Relaxed point defects in InGaAs2 (I-42d)

Each is one defect in a periodic cell, named by the atoms that it adds and removes. Nearby atoms may have rearranged, and its site needn't be the most stable one. Unless it was free, the lattice is the bulk crystal's, which may come from another functional.

One As vacancy (As23Ga12In12, charge +3), relaxed in r2SCAN:
47
Lattice="2.949 -8.847 -5.8526 2.949 8.847 -5.8526 8.847 -2.949 5.8526" pbc="T T T"
In 5.926 -2.967 -8.836
In 5.604 3.214 -8.487
Ga 9.117 -0.325 -8.434
As 4.38 -4.548 -7.358
As 7.327 -1.376 -7.264
As 4.415 1.264 -7.309
Ga 6.187 -5.567 -6.179
In 2.969 -2.891 -5.873
In 8.871 -2.99 -5.813
Ga 5.92 0.022 -5.809
Ga 11.791 -0.021 -5.809
In 8.839 2.936 -5.809
Ga 5.876 5.883 -5.819
As 13.078 -4.458 -4.351
As 4.566 -1.452 -4.397
As 10.458 -1.47 -4.376
As 7.245 1.466 -4.371
As 4.582 4.39 -4.396
As 7.21 -4.442 -4.325
In 8.9 -5.934 -2.951
In 2.931 0.026 -2.974
Ga 5.87 -2.901 -2.946
Ga 11.753 -2.947 -2.943
In 8.851 -0.004 -2.904
Ga 5.941 2.956 -2.946
As 10.297 -10.113 -1.498
As 10.305 -4.277 -1.48
As 1.522 -1.638 -1.494
As 7.356 -1.625 -1.473
As 4.455 1.596 -1.508
As 10.344 1.619 -1.475
As 7.381 4.278 -1.465
As 7.411 -7.484 -1.423
As 4.468 -4.243 -1.427
In 11.482 5.632 -0.301
Ga 8.819 -2.964 -0.04
In 5.945 0.023 -0.007
In 11.783 -0.009 -0.001
Ga 8.852 2.922 -0.038
As 10.173 -7.327 1.409
As 10.16 -1.5 1.416
As 4.266 -1.432 1.424
As 7.551 1.468 1.446
As 7.518 -4.411 1.452
Ga 8.827 -5.887 2.907
In 5.881 -2.953 2.891
Ga 8.876 -0.032 2.86

One As vacancy (As23Ga12In12, charge -3), relaxed in r2SCAN:
47
Lattice="2.949 -8.847 -5.8526 2.949 8.847 -5.8526 8.847 -2.949 5.8526" pbc="T T T"
In 6.228 2.335 -8.986
In 5.858 -2.934 -8.749
As 7.404 -1.264 -7.375
As 4.475 -4.659 -7.279
As 4.399 1.293 -7.295
In 8.767 -2.969 -5.86
Ga 5.871 -0.069 -5.863
In 2.969 2.965 -5.854
In 2.949 -3.059 -5.842
Ga 5.653 -6.458 -5.676
In 3.187 -8.33 -5.588
As 7.109 -4.554 -4.481
As 13.2 -4.346 -4.458
As 4.559 -1.533 -4.377
As 10.48 -1.515 -4.409
As 7.252 1.455 -4.435
As 4.583 4.468 -4.405
Ga 5.648 -8.315 -3.018
In 8.802 -5.879 -2.951
In 8.864 -0.02 -2.953
Ga 5.923 2.94 -2.989
Ga 5.895 -3.06 -2.945
Ga 11.811 -3.015 -2.924
In 2.96 -0.016 -2.921
As 4.348 -4.39 -1.553
As 10.317 -10.131 -1.489
As 7.375 -1.671 -1.493
As 4.461 1.639 -1.524
As 10.323 1.636 -1.477
As 7.366 4.32 -1.509
As 7.406 -7.5 -1.411
As 10.328 -4.329 -1.446
As 1.407 -1.482 -1.352
Ga 2.962 -2.909 -0.065
In 5.882 -0.01 -0.061
Ga 8.909 -8.802 0.04
In 5.928 -5.844 -0.015
Ga 8.862 -2.96 -0.004
Ga 8.868 3.02 -0.017
As 4.125 -1.299 1.448
As 7.504 1.514 1.405
As 7.517 -4.384 1.499
As 10.167 -1.454 1.459
As 10.311 -7.493 1.619
In 5.826 -2.812 2.894
Ga 8.825 0.071 2.912
Ga 8.925 -5.866 2.974

One As vacancy (As23Ga12In12, charge +1), relaxed in r2SCAN:
47
Lattice="2.949 -8.847 -5.8526 2.949 8.847 -5.8526 8.847 -2.949 5.8526" pbc="T T T"
In 5.874 -2.942 -8.855
Ga 9.024 -0.313 -8.54
As 4.354 -4.533 -7.371
As 7.299 -1.386 -7.262
As 4.423 1.308 -7.349
Ga 6.131 -5.591 -6.164
In 8.785 2.972 -5.874
Ga 5.854 5.845 -5.932
In 8.883 -2.963 -5.825
Ga 5.841 0.02 -5.832
In 3.102 -8.468 -5.469
As 7.207 -4.424 -4.351
As 13.153 -4.352 -4.414
As 4.528 -1.475 -4.384
As 10.482 -1.476 -4.369
As 7.222 1.458 -4.392
As 4.568 4.407 -4.405
In 3.023 -6.239 -3.244
Ga 5.922 2.957 -2.96
In 8.861 -5.941 -2.95
Ga 5.819 -2.959 -2.918
Ga 11.78 -2.997 -2.905
In 2.876 -0.02 -2.941
In 8.84 -0.014 -2.928
Ga 11.803 3.012 -2.836
As 4.321 -4.41 -1.615
As 7.354 -7.509 -1.463
As 10.275 -4.296 -1.468
As 7.328 -1.635 -1.477
As 4.432 1.594 -1.52
As 10.317 1.621 -1.464
As 7.371 4.285 -1.474
As 10.358 -10.153 -1.416
As 1.419 -1.474 -1.304
Ga 8.859 -8.825 0.017
In 11.743 -5.891 0.021
Ga 8.809 -2.958 -0.025
In 5.926 0.031 0.003
In 11.81 -0.005 -0.037
Ga 8.89 2.996 -0.027
As 7.515 -4.443 1.447
As 4.276 -1.505 1.401
As 10.159 -1.479 1.416
As 7.556 1.505 1.438
As 10.192 -7.383 1.521
Ga 8.818 -0.039 2.882
In 5.949 -2.945 2.96

One As vacancy (As23Ga12In12, charge -1), relaxed in r2SCAN:
47
Lattice="2.949 -8.847 -5.8526 2.949 8.847 -5.8526 8.847 -2.949 5.8526" pbc="T T T"
In 5.878 0.307 -11.273
In 5.833 2.566 -9.165
In 5.901 -3.011 -8.634
As 7.431 -1.12 -7.531
As 4.379 1.326 -7.314
As 4.527 -4.783 -7.103
In 8.822 -2.825 -5.977
Ga 5.908 -0.009 -5.916
In 3.002 -3.027 -5.832
Ga 6.026 -6.303 -5.447
As 7.27 -4.377 -4.432
As 4.593 -1.48 -4.395
As 10.485 -1.47 -4.429
As 7.219 1.468 -4.407
As 4.563 4.429 -4.376
As 13.112 -4.495 -4.308
Ga 5.949 -8.426 -3.426
In 8.862 -0.006 -2.962
In 8.88 -5.829 -2.922
Ga 5.887 -3.004 -2.94
Ga 11.776 -2.988 -2.91
In 2.967 -0.013 -2.894
Ga 5.906 2.949 -2.936
Ga 11.773 3.044 -2.841
As 4.289 -4.433 -1.685
As 7.327 -7.459 -1.556
As 7.421 -1.683 -1.501
As 10.296 1.632 -1.453
As 7.359 4.298 -1.463
As 10.316 -10.171 -1.432
As 10.364 -4.303 -1.405
As 4.484 1.583 -1.436
As 1.388 -1.451 -1.308
Ga 8.817 -8.781 -0.059
In 5.83 -5.867 -0.073
Ga 2.903 -2.993 -0.109
Ga 8.869 -2.967 0.018
In 5.983 -0.059 -0.038
In 11.787 0.017 0.012
Ga 8.826 2.953 0.025
As 4.25 -1.49 1.346
As 7.47 -4.416 1.435
As 10.134 -7.341 1.486
As 10.183 -1.477 1.486
As 7.53 1.461 1.504
In 5.872 -2.908 2.926
Ga 8.887 0 2.996

One As vacancy (As23Ga12In12, charge +2, atomic moments summing to 0.4 μB), relaxed in r2SCAN:
47
Lattice="2.949 -8.847 -5.8526 2.949 8.847 -5.8526 8.847 -2.949 5.8526" pbc="T T T"
In 5.842 2.841 -8.873
In 5.907 -2.965 -8.824
Ga 9.079 -0.331 -8.495
As 4.361 -4.541 -7.353
As 7.321 -1.381 -7.259
As 4.418 1.271 -7.324
Ga 6.147 -5.587 -6.156
In 2.969 2.956 -5.883
Ga 5.857 5.85 -5.897
In 8.883 -2.973 -5.815
In 14.671 -2.869 -5.783
Ga 5.88 0.013 -5.814
Ga 11.785 0.025 -5.825
In 8.803 2.966 -5.847
As 13.107 -4.424 -4.36
As 4.545 -1.466 -4.385
As 10.479 -1.472 -4.369
As 7.234 1.463 -4.381
As 4.58 4.403 -4.397
As 7.211 -4.429 -4.339
In 8.877 -5.935 -2.95
In 2.904 0.005 -2.955
Ga 5.934 2.956 -2.95
Ga 11.763 -2.978 -2.91
Ga 5.842 -2.936 -2.926
In 8.844 -0.011 -2.918
Ga 11.786 2.99 -2.879
As 10.314 -10.109 -1.466
As 4.383 -4.338 -1.54
As 10.277 -4.282 -1.467
As 7.337 -1.627 -1.474
As 4.44 1.6 -1.51
As 10.331 1.618 -1.47
As 7.378 4.286 -1.468
As 7.369 -7.489 -1.45
As 1.461 -1.548 -1.398
In 11.769 -5.86 0.003
Ga 8.809 -2.949 -0.025
In 5.933 0.033 -0.001
Ga 8.874 2.964 -0.041
As 7.519 -4.43 1.45
As 4.275 -1.485 1.401
As 10.172 -1.482 1.409
As 7.556 1.493 1.441
As 10.172 -7.346 1.467
In 5.923 -2.955 2.928
Ga 8.856 -0.027 2.865

One As vacancy (As23Ga12In12, charge -2, atomic moments summing to 0.6 μB), relaxed in r2SCAN:
47
Lattice="2.949 -8.847 -5.8526 2.949 8.847 -5.8526 8.847 -2.949 5.8526" pbc="T T T"
In 6.351 2.365 -8.876
In 5.866 -2.878 -8.832
Ga 8.589 0.314 -8.651
As 4.413 -4.55 -7.405
As 7.351 -1.353 -7.264
As 4.424 1.298 -7.309
Ga 5.575 -6.257 -5.935
In 2.977 2.962 -5.864
In 8.766 -3.046 -5.81
Ga 5.835 -0.06 -5.827
Ga 11.858 0 -5.778
In 3.361 -8.265 -5.705
As 7.041 -4.616 -4.468
As 13.261 -4.24 -4.509
As 4.532 -1.551 -4.385
As 10.451 -1.531 -4.382
As 7.233 1.451 -4.413
As 4.582 4.466 -4.405
In 8.782 -5.918 -2.96
In 2.939 -0.033 -2.959
Ga 5.914 2.953 -2.977
Ga 5.872 -3.058 -2.943
Ga 11.824 -3.007 -2.929
In 8.843 -0.021 -2.928
As 4.424 1.625 -1.553
As 10.335 -10.114 -1.486
As 4.379 -4.366 -1.493
As 10.303 -4.328 -1.479
As 7.338 -1.665 -1.482
As 10.334 1.63 -1.479
As 7.373 4.315 -1.504
As 7.409 -7.517 -1.372
As 1.442 -1.514 -1.372
In 11.752 -5.997 -0.005
In 5.936 -5.853 0.032
Ga 8.852 -2.96 -0.02
Ga 2.965 -2.905 -0.034
In 5.854 0.015 -0.048
Ga 8.918 3.057 -0.028
As 10.161 -1.453 1.437
As 7.508 1.546 1.368
As 7.548 -4.395 1.515
As 4.119 -1.284 1.494
As 10.355 -7.543 1.622
In 5.851 -2.823 2.917
Ga 8.79 0.076 2.859
Ga 8.948 -5.905 2.972

One As vacancy (As23Ga12In12, charge -4, atomic moments summing to 0.6 μB), relaxed in r2SCAN:
47
Lattice="2.949 -8.847 -5.8526 2.949 8.847 -5.8526 8.847 -2.949 5.8526" pbc="T T T"
In 5.836 -2.936 -8.746
As 7.406 -1.281 -7.386
As 4.461 1.343 -7.361
As 4.461 -4.643 -7.263
Ga 5.88 -0.052 -5.898
In 2.989 2.941 -5.872
In 2.943 -3.024 -5.842
In 8.776 -2.959 -5.849
In 3.307 -8.435 -5.515
Ga 5.549 -6.407 -5.528
As 7.135 -4.519 -4.456
As 13.176 -4.357 -4.458
As 4.565 -1.498 -4.381
As 10.49 -1.493 -4.418
As 7.248 1.462 -4.437
As 4.572 4.454 -4.395
In 3.348 -6.348 -3.25
Ga 5.554 -8.371 -3.201
In 8.87 -0.005 -2.958
Ga 5.895 2.915 -2.958
In 8.789 -5.883 -2.922
Ga 5.91 -3.023 -2.935
Ga 11.826 -2.983 -2.927
In 2.967 -0.009 -2.886
As 7.349 -7.562 -1.486
As 4.377 -4.363 -1.539
As 7.385 -1.64 -1.481
As 10.325 1.636 -1.466
As 7.363 4.3 -1.495
As 10.368 -10.195 -1.436
As 10.327 -4.296 -1.449
As 1.417 -1.538 -1.381
As 4.406 1.671 -1.448
Ga 2.978 -2.935 -0.06
Ga 8.904 -8.796 -0.015
In 5.942 -5.876 -0.048
Ga 8.866 -2.945 0.01
In 5.854 -0.015 -0.043
Ga 8.846 2.994 0.009
As 7.485 1.49 1.436
As 7.512 -4.398 1.48
As 4.16 -1.373 1.459
As 10.179 -1.449 1.474
As 10.259 -7.454 1.569
Ga 8.911 -5.877 2.94
In 5.858 -2.84 2.916
Ga 8.815 0.052 2.947

One Ga vacancy (As24Ga11In12, charge -3), relaxed in r2SCAN:
47
Lattice="2.949 -8.847 -5.8526 2.949 8.847 -5.8526 8.847 -2.949 5.8526" pbc="T T T"
In 5.901 -0.003 -11.671
Ga 8.818 -0.112 -8.751
In 5.998 -2.879 -8.726
In 5.796 2.871 -8.706
As 4.431 -4.541 -7.318
As 7.261 -1.168 -7.205
As 4.513 1.171 -7.19
In 8.772 -2.879 -5.955
In 3.007 2.895 -5.95
Ga 5.896 -5.91 -5.862
Ga 11.761 0.006 -5.857
Ga 5.896 5.857 -5.858
In 3.018 -2.894 -5.752
In 8.779 2.872 -5.747
As 4.732 -1.367 -4.501
As 7.054 1.341 -4.521
As 4.581 -7.371 -4.356
As 7.216 -4.409 -4.397
As 10.409 -1.466 -4.414
As 4.556 4.404 -4.386
As 13.109 -4.411 -4.343
Ga 5.787 -2.938 -2.963
In 3.025 -0.084 -2.99
In 8.772 0.09 -3.003
Ga 6.001 2.914 -2.992
In 8.838 -5.876 -2.915
Ga 11.815 -2.821 -2.901
Ga 11.796 2.933 -2.921
As 10.327 -10.165 -1.459
As 7.347 -7.517 -1.476
As 10.358 -4.271 -1.466
As 1.475 -1.616 -1.455
As 7.38 -1.643 -1.507
As 4.434 1.636 -1.495
As 10.309 1.618 -1.455
As 4.421 -4.335 -1.448
As 7.369 4.289 -1.442
Ga 8.862 -2.944 -0.025
In 5.924 0.001 -0.045
Ga 8.869 2.976 0.003
As 7.536 -4.431 1.449
As 4.308 -1.482 1.426
As 10.173 -7.377 1.453
As 10.203 -1.477 1.461
As 7.527 1.487 1.465
In 5.908 -2.962 2.922
Ga 8.875 0.001 2.92

One Ga vacancy (As24Ga11In12, charge -2, atomic moments summing to 0.6 μB), relaxed in r2SCAN:
47
Lattice="2.949 -8.847 -5.8526 2.949 8.847 -5.8526 8.847 -2.949 5.8526" pbc="T T T"
In 5.909 -0.002 -11.682
Ga 8.817 -0.079 -8.757
In 5.965 -2.89 -8.737
In 5.843 2.888 -8.723
As 4.426 -4.536 -7.311
As 7.253 -1.173 -7.238
As 4.521 1.191 -7.233
Ga 5.905 -5.905 -5.877
In 8.772 -2.877 -5.902
Ga 11.771 0.005 -5.855
In 3.01 2.891 -5.886
Ga 5.896 5.857 -5.858
In 3.022 -2.892 -5.734
In 8.778 2.876 -5.743
As 4.744 -1.338 -4.543
As 7.047 1.334 -4.549
As 4.589 -7.363 -4.377
As 7.204 -4.405 -4.394
As 13.109 -4.417 -4.366
As 10.421 -1.45 -4.394
As 4.578 4.404 -4.371
Ga 5.782 -2.913 -2.973
In 3.039 -0.099 -2.997
In 8.754 0.094 -3
Ga 6.004 2.892 -2.982
In 8.834 -5.877 -2.91
Ga 11.813 -2.875 -2.898
Ga 11.796 2.935 -2.91
As 10.331 -10.165 -1.463
As 7.343 -7.51 -1.466
As 4.434 -4.32 -1.451
As 10.349 -4.279 -1.455
As 1.483 -1.618 -1.459
As 7.371 -1.641 -1.512
As 4.434 1.628 -1.502
As 10.315 1.599 -1.458
As 7.36 4.292 -1.447
Ga 8.856 -2.939 -0.022
In 5.909 -0.004 -0.04
Ga 8.856 2.961 0.01
As 7.536 -4.433 1.449
As 4.294 -1.488 1.439
As 10.17 -7.378 1.463
As 10.202 -1.49 1.471
As 7.516 1.48 1.467
In 5.909 -2.961 2.924
Ga 8.878 0.008 2.926

One In vacancy (As24Ga12In11, charge -3), loosely relaxed in r2SCAN:
47
Lattice="2.949 -8.847 -5.8526 2.949 8.847 -5.8526 8.847 -2.949 5.8526" pbc="T T T"
In 5.811 -2.874 -8.878
As 4.438 -4.561 -7.349
As 7.366 -1.328 -7.347
As 4.419 1.323 -7.347
In 8.851 -2.945 -5.88
Ga 5.886 -0.008 -5.876
Ga 5.828 -5.954 -5.813
In 2.954 -2.98 -5.849
In 2.957 2.932 -5.841
As 4.404 -7.58 -4.651
As 13.291 -4.238 -4.612
As 7.218 -4.432 -4.409
As 4.548 -1.461 -4.366
As 10.479 -1.475 -4.399
As 7.227 1.468 -4.391
As 4.575 4.435 -4.385
In 3.032 -6.004 -3.058
Ga 5.825 -8.774 -3.036
Ga 11.862 -3.04 -3.017
In 8.844 -5.901 -2.925
Ga 5.898 -2.962 -2.934
In 8.871 0 -2.924
Ga 5.896 2.953 -2.922
In 2.855 -0.082 -2.816
As 7.346 -7.529 -1.487
As 4.411 -4.315 -1.497
As 10.339 -4.276 -1.469
As 7.375 -1.624 -1.456
As 4.409 1.623 -1.463
As 10.332 1.628 -1.452
As 7.402 4.271 -1.465
As 10.509 -10.314 -1.237
As 1.3 -1.48 -1.22
Ga 8.895 -8.888 -0.086
Ga 2.914 -2.917 -0.07
In 5.924 -5.882 0.009
Ga 8.861 -2.956 0.019
In 5.881 0.005 0.02
Ga 8.911 3.001 0.07
As 10.165 -7.389 1.474
As 7.541 -4.426 1.503
As 4.289 -1.505 1.489
As 10.169 -1.472 1.501
As 7.532 1.475 1.472
Ga 8.962 -5.853 3.01
In 5.994 -2.857 3.025
Ga 8.751 -0.051 3.01

One interstitial As atom (As25Ga12In12, charge +1), relaxed in r2SCAN:
49
Lattice="2.949 -8.847 -5.8526 2.949 8.847 -5.8526 8.847 -2.949 5.8526" pbc="T T T"
In 6.942 -2.933 -8.814
In 5.888 2.928 -8.796
As 4.394 1.383 -7.262
As 4.011 -4.658 -7.208
As 7.6 -1.131 -7.197
Ga 5.835 -5.844 -5.961
Ga 5.841 0.009 -5.863
Ga 11.792 -0.035 -5.859
In 8.945 -2.946 -5.808
In 2.963 8.698 -5.78
As 4.97 4.251 -4.647
As 7.219 -4.407 -4.499
As 4.563 -7.365 -4.444
As 4.538 -1.472 -4.416
As 7.309 1.369 -4.42
As 12.904 -4.457 -4.327
As 10.521 -1.484 -4.338
Ga 6.004 -8.747 -3.003
In 8.826 -5.86 -2.989
Ga 5.942 -2.946 -3.032
In 2.879 -0.015 -2.961
Ga 5.988 2.803 -2.99
In 8.77 5.825 -2.995
In 8.884 -0.047 -2.893
Ga 11.734 2.918 -2.927
Ga 11.764 -2.908 -2.798
As 4.539 -4.316 -1.6
As 4.34 1.665 -1.571
As 7.451 -7.5 -1.491
As 10.215 -4.225 -1.463
As 1.473 -1.688 -1.487
As 7.307 -1.601 -1.491
As 7.284 4.247 -1.534
As 10.197 -10.391 -1.378
As 10.275 1.645 -1.431
Ga 3.135 -2.943 -0.196
In 5.814 0.056 -0.093
Ga 8.691 2.937 -0.053
In 5.916 -5.935 -0.037
Ga 8.749 -2.917 -0.01
In 11.614 -5.793 0.082
In 11.735 0.087 0.099
As 7.493 -4.447 1.446
As 4.287 -1.463 1.395
As 10.113 -7.403 1.497
As 10.092 -1.483 1.471
As 7.419 1.426 1.451
As 10.546 2.144 2.333
Ga 8.598 -0.196 2.961

One interstitial As atom (As25Ga12In12, charge +3), loosely relaxed in r2SCAN:
49
Lattice="2.949 -8.847 -5.8526 2.949 8.847 -5.8526 8.847 -2.949 5.8526" pbc="T T T"
In 6.095 -2.815 -8.6
As 4.575 1.196 -7.429
As 4.376 -4.563 -7.333
As 7.528 -1.209 -7.223
In 3.138 2.767 -6.026
Ga 5.927 -5.919 -5.889
In 8.866 -2.928 -5.756
Ga 5.964 0 -5.792
Ga 11.754 0.004 -5.814
In 3.012 8.773 -5.843
As 4.581 -7.366 -4.429
As 13.102 -4.504 -4.393
As 7.187 -4.415 -4.395
As 4.579 -1.464 -4.402
As 7.273 1.51 -4.376
As 4.521 4.413 -4.428
As 10.49 -1.469 -4.32
Ga 5.958 -8.791 -2.987
In 3.002 -5.879 -2.97
Ga 5.866 2.927 -2.975
In 8.821 -5.809 -2.865
Ga 5.85 -2.957 -2.925
Ga 11.773 -2.996 -2.905
In 3.005 0.028 -2.916
In 8.824 -0.017 -2.887
As 7.247 4.386 -1.572
As 7.408 -7.525 -1.48
As 7.354 -1.655 -1.483
As 1.51 -1.61 -1.51
As 4.464 1.639 -1.463
As 4.417 -4.292 -1.449
As 10.313 -4.235 -1.411
As 10.344 1.612 -1.417
As 10.197 -10.316 -1.334
Ga 8.695 3.099 -0.187
In 5.903 -0.047 -0.056
In 5.931 -5.895 -0.032
In 11.754 -5.86 0.035
Ga 2.94 -2.942 -0.041
Ga 8.803 -2.923 0.002
As 4.257 -1.461 1.425
As 10.164 -7.395 1.476
As 7.528 -4.429 1.467
As 10.162 -1.418 1.476
As 7.516 1.501 1.474
As 10.204 1.477 1.476
In 5.873 -2.944 2.834
Ga 8.887 -5.87 2.913
Ga 8.681 -0.169 3.113

One interstitial As atom (As25Ga12In12, charge -1), loosely relaxed in r2SCAN:
49
Lattice="2.949 -8.847 -5.8526 2.949 8.847 -5.8526 8.847 -2.949 5.8526" pbc="T T T"
In 5.9 -2.902 -8.813
As 4.532 1.318 -7.403
As 4.457 -4.536 -7.34
As 7.41 -1.315 -7.336
In 3.204 3.071 -6.024
Ga 5.923 -5.862 -5.882
Ga 5.95 0.008 -5.885
In 8.774 2.986 -5.873
In 8.858 -2.935 -5.839
Ga 11.662 0.042 -5.828
Ga 5.919 5.89 -5.824
As 4.585 -7.345 -4.459
As 4.54 -1.456 -4.497
As 7.172 -4.361 -4.395
As 13.148 -4.364 -4.421
As 7.226 1.48 -4.387
As 10.415 -1.431 -4.328
As 4.631 4.447 -4.333
Ga 5.896 -8.81 -2.962
In 2.953 -5.851 -3.043
Ga 5.791 -2.896 -3.001
Ga 11.807 -2.917 -2.952
In 8.778 -5.828 -2.944
Ga 5.964 2.971 -2.906
In 3.216 -0.003 -2.793
In 8.843 0.057 -2.829
As 7.239 -1.612 -1.554
As 7.304 -7.462 -1.471
As 4.369 -4.255 -1.514
As 10.314 -4.223 -1.503
As 10.404 1.779 -1.549
As 10.222 -10.062 -1.393
As 1.54 -1.639 -1.43
As 4.561 1.686 -1.371
As 7.419 4.314 -1.447
In 11.741 -5.887 -0.07
Ga 8.861 -2.843 -0.108
Ga 8.882 2.96 0.001
In 5.974 0.019 0.073
As 9.721 -0.594 0.485
As 7.459 -4.34 1.334
As 10.115 -7.319 1.419
As 4.285 -1.443 1.466
As 7.517 1.559 1.544
As 9.73 -2.262 2.383
Ga 8.86 -5.723 2.822
In 5.926 -2.896 2.93
Ga 8.879 0.006 2.962
In 8.855 -2.897 5.754

One interstitial As atom (As25Ga12In12, charge -3), loosely relaxed in r2SCAN:
49
Lattice="2.949 -8.847 -5.8526 2.949 8.847 -5.8526 8.847 -2.949 5.8526" pbc="T T T"
In 5.934 -2.973 -8.85
Ga 8.854 -0.046 -8.807
As 4.479 -4.601 -7.395
As 4.459 1.322 -7.382
As 7.404 -1.38 -7.32
Ga 5.935 0.003 -5.888
Ga 11.71 -0.029 -5.865
Ga 5.879 -5.895 -5.843
In 8.899 -3.019 -5.831
In 8.693 2.97 -5.791
Ga 5.926 5.85 -5.817
As 13.131 -4.493 -4.456
As 4.551 -1.472 -4.498
As 4.556 -7.438 -4.445
As 7.122 -4.34 -4.365
As 4.643 4.361 -4.365
As 10.434 -1.456 -4.33
As 7.178 1.446 -4.328
As 10.181 -7.145 -3.996
In 2.952 -5.882 -3.038
Ga 11.826 -2.99 -3.001
Ga 5.835 -2.832 -2.936
In 3.191 0.034 -2.879
In 8.926 5.776 -2.896
In 8.981 0.178 -2.8
Ga 5.922 2.935 -2.833
In 8.558 -5.708 -2.672
As 10.622 2.014 -1.821
As 4.391 -4.272 -1.531
As 1.647 -1.663 -1.496
As 7.303 -1.466 -1.504
As 10.265 -10.145 -1.444
As 7.196 -7.533 -1.359
As 10.284 -4.106 -1.438
As 7.466 4.16 -1.368
As 4.509 1.638 -1.32
In 11.92 0.243 -0.284
In 11.813 -5.874 -0.206
Ga 8.945 -2.576 0.003
Ga 8.904 2.587 0.092
In 5.971 0.08 0.233
As 9.471 0.135 0.449
As 7.505 -4.331 1.2
As 10.246 -7.35 1.265
As 4.33 -1.544 1.518
As 9.686 -2.309 2.31
Ga 9.08 -5.635 2.55
Ga 8.857 0.015 2.846
In 8.853 -3.025 5.698

One interstitial As atom (As25Ga12In12, charge +2, atomic moments summing to 0.6 μB), loosely relaxed in r2SCAN:
49
Lattice="2.949 -8.847 -5.8526 2.949 8.847 -5.8526 8.847 -2.949 5.8526" pbc="T T T"
In 6.19 -2.884 -8.655
As 4.335 -4.554 -7.368
As 4.547 1.221 -7.398
As 7.515 -1.233 -7.222
Ga 5.892 -5.9 -5.929
In 3.181 2.843 -5.947
In 8.888 -2.946 -5.774
Ga 5.948 -0.004 -5.801
Ga 11.764 -0.009 -5.806
In 2.999 8.759 -5.837
As 4.588 -7.373 -4.436
As 13.121 -4.529 -4.362
As 7.161 -4.395 -4.435
As 4.536 -1.449 -4.414
As 7.304 1.457 -4.361
As 4.715 4.415 -4.427
As 10.507 -1.496 -4.315
Ga 5.95 -8.799 -2.968
In 3.001 -5.892 -2.969
Ga 5.856 -2.935 -2.967
In 2.933 0.054 -2.96
Ga 5.957 2.908 -2.958
In 8.736 -5.841 -2.91
Ga 11.782 -3.021 -2.887
In 8.867 -0.041 -2.854
As 4.461 -4.296 -1.484
As 10.25 -4.247 -1.451
As 1.531 -1.62 -1.49
As 7.3 -1.614 -1.474
As 4.414 1.663 -1.53
As 7.313 4.338 -1.521
As 7.382 -7.529 -1.441
As 10.365 1.61 -1.395
As 10.23 -10.291 -1.341
Ga 3.036 -2.935 -0.055
In 5.807 0.011 -0.058
Ga 8.678 2.998 -0.076
In 5.928 -5.893 0.006
In 11.727 -5.844 -0.003
Ga 8.779 -2.898 -0.021
As 4.276 -1.462 1.45
As 10.12 -1.383 1.448
As 10.171 -7.39 1.477
As 7.541 -4.416 1.48
As 7.352 1.493 1.464
As 10.311 1.504 1.537
Ga 8.889 -5.877 2.933
In 5.889 -2.949 2.876
Ga 8.594 -0.086 3.01

One interstitial Ga atom (As24Ga13In12, charge +3), relaxed in r2SCAN:
49
Lattice="2.949 -8.847 -5.8526 2.949 8.847 -5.8526 8.847 -2.949 5.8526" pbc="T T T"
Ga 8.839 0.001 -8.768
In 5.918 -2.925 -8.737
As 4.456 -4.544 -7.283
As 7.387 -1.304 -7.294
As 4.466 1.325 -7.336
In 8.864 -2.918 -5.863
Ga 5.917 0.011 -5.868
In 2.967 -8.809 -5.804
Ga 5.886 -5.883 -5.83
In 2.958 -2.959 -5.834
In 3.148 2.97 -5.821
As 4.608 -7.361 -4.37
As 7.241 -4.389 -4.411
As 10.515 -1.487 -4.401
As 4.58 -1.445 -4.411
As 7.209 1.511 -4.414
As 13.17 -4.387 -4.332
As 4.625 4.49 -4.332
In 8.869 0.02 -3.097
Ga 5.85 -2.965 -2.997
In 3.007 -5.884 -2.916
Ga 11.812 -2.928 -2.916
Ga 5.951 2.979 -2.924
In 8.753 -5.819 -2.847
In 3.04 -0.051 -2.846
As 7.392 -7.552 -1.461
As 10.367 -4.28 -1.463
As 4.421 1.696 -1.477
As 10.321 -10.185 -1.42
As 4.46 -4.245 -1.442
As 1.45 -1.603 -1.438
As 7.384 -1.601 -1.411
As 10.353 1.636 -1.416
As 7.385 4.3 -1.45
Ga 8.875 0.032 -0.094
Ga 8.87 -8.839 0.005
In 5.929 -5.908 -0.028
Ga 8.84 -3.071 0.018
Ga 2.972 -2.928 -0.015
In 5.74 0.009 0.04
Ga 8.892 3.094 0.023
As 10.209 -7.4 1.472
As 7.495 -4.454 1.494
As 4.252 -1.504 1.522
As 10.15 -1.449 1.473
As 7.561 1.475 1.478
Ga 8.953 -5.861 2.844
In 5.923 -2.938 2.952
Ga 8.854 0.007 3.062

One interstitial Ga atom (As24Ga13In12, charge +1), relaxed in r2SCAN:
49
Lattice="2.949 -8.847 -5.8526 2.949 8.847 -5.8526 8.847 -2.949 5.8526" pbc="T T T"
In 6.025 -2.841 -8.617
As 4.553 1.225 -7.415
As 4.395 -4.566 -7.288
As 7.498 -1.253 -7.224
In 3.102 2.804 -6.009
Ga 5.91 -5.902 -5.866
In 8.884 -2.952 -5.784
Ga 5.941 -0.007 -5.812
Ga 11.774 0.003 -5.828
In 2.97 8.812 -5.838
As 4.595 -7.379 -4.414
As 7.202 -4.41 -4.385
As 13.128 -4.443 -4.369
As 4.57 -1.461 -4.385
As 7.233 1.497 -4.372
As 4.558 4.42 -4.404
As 10.483 -1.464 -4.338
In 3 -5.88 -2.974
Ga 5.872 2.947 -2.957
Ga 5.939 -8.817 -2.949
In 8.818 -5.859 -2.9
Ga 11.788 -2.976 -2.93
Ga 5.882 -2.938 -2.925
In 2.946 0.006 -2.921
In 8.83 -0.003 -2.912
As 7.384 -7.517 -1.455
As 4.424 -4.276 -1.461
As 1.474 -1.628 -1.477
As 7.36 -1.625 -1.462
As 4.421 1.639 -1.48
As 10.338 1.613 -1.474
As 7.31 4.334 -1.527
As 10.254 -10.244 -1.395
As 10.321 -4.263 -1.45
Ga 8.755 3.032 -0.094
In 5.898 -5.898 -0.006
In 11.78 -5.88 0.026
Ga 2.941 -2.955 -0.019
Ga 8.83 -2.951 -0.011
In 5.875 -0.002 -0.034
As 4.26 -1.465 1.441
As 10.174 -1.475 1.444
As 10.169 -7.375 1.471
As 7.516 -4.424 1.456
As 7.456 1.496 1.465
Ga 10.312 1.459 1.451
Ga 8.849 -5.891 2.905
In 5.883 -2.939 2.872
Ga 8.734 -0.086 3.007
